Relaxed crystal structures

SiOSe (P21/c), relaxed in r2SCAN:
{"group": "P2_1/c", "cell": {"a": 6.79, "b": 8.706, "c": 5.027, "beta": 115.01}, "sites": [["Si", "4e", 0.0841, 0.149, 0.1136], ["O", "4e", 0.1416, 0.2117, 0.4423], ["Se", "4e", 0.2673, 0.9292, 0.1305]]}

SiSeS (I-42d), relaxed in r2SCAN:
{"group": "I-42d", "cell": {"a": 11.337, "c": 18.211}, "sites": [["Si", "16e", 0.0881, 0.1228, 0.0636], ["S", "16e", 0.2208, 0.0355, -0.0001], ["Se", "8c", 0, 0, 0.146], ["Se", "8d", 0.2083, 0.25, 0.125]]}

SiSeS (P3221), relaxed in r2SCAN:
{"group": "P3_221", "cell": {"a": 11.707, "c": 11.955}, "sites": [["Si", "6c", 0.4076, 0.1657, 0.6931], ["Si", "6c", 0.5393, 0.0304, 0.526], ["S", "6c", 0.4941, 0.1413, 0.8416], ["S", "6c", 0.5238, 0.203, 0.5452], ["Se", "3a", 0.1954, 0, "2/3"], ["Se", "3a", 0.6519, 0, "2/3"], ["Se", "6c", 0.3908, 0.3521, 0.6986]]}

SiTeS (P3221), relaxed in r2SCAN:
{"group": "P3_221", "cell": {"a": 11.874, "c": 12.648}, "sites": [["Si", "6c", 0.4016, 0.1731, 0.6832], ["Si", "6c", 0.5195, 0.0187, 0.5265], ["S", "6c", 0.4909, 0.1561, 0.8243], ["S", "6c", 0.5063, 0.1915, 0.5401], ["Te", "3a", 0.1669, 0, "2/3"], ["Te", "3a", 0.6578, 0, "2/3"], ["Te", "6c", 0.4035, 0.3863, 0.6823]]}

SiSeS (P3221), relaxed in r2SCAN:
{"group": "P3_221", "cell": {"a": 12.177, "c": 11.221}, "sites": [["Si", "6c", 0.4139, 0.1569, 0.6955], ["Si", "6c", 0.5509, 0.035, 0.5203], ["Se", "6c", 0.5033, 0.1391, 0.8674], ["S", "6c", 0.5315, 0.1983, 0.5412], ["S", "3a", 0.2269, 0, "2/3"], ["S", "3a", 0.6408, 0, "2/3"], ["Se", "6c", 0.3807, 0.326, 0.6933]]}

SiPCl (P3m1), relaxed in r2SCAN:
{"group": "P3m1", "cell": {"a": 3.547, "c": 6.506}, "sites": [["Si", "1b", "1/3", "2/3", 0.15], ["Cl", "1b", "1/3", "2/3", 0.464], ["P", "1c", "2/3", "1/3", 0.0021]]}

SiSeS (C2/m), relaxed in r2SCAN:
{"group": "C2/m", "cell": {"a": 11.689, "b": 5.71, "c": 5.996, "beta": 120.68}, "sites": [["Si", "4g", 0, 0.2439, 0], ["Se", "4i", 0.378, 0, 0.0859], ["S", "4i", 0.1116, 0, 0.3062]]}
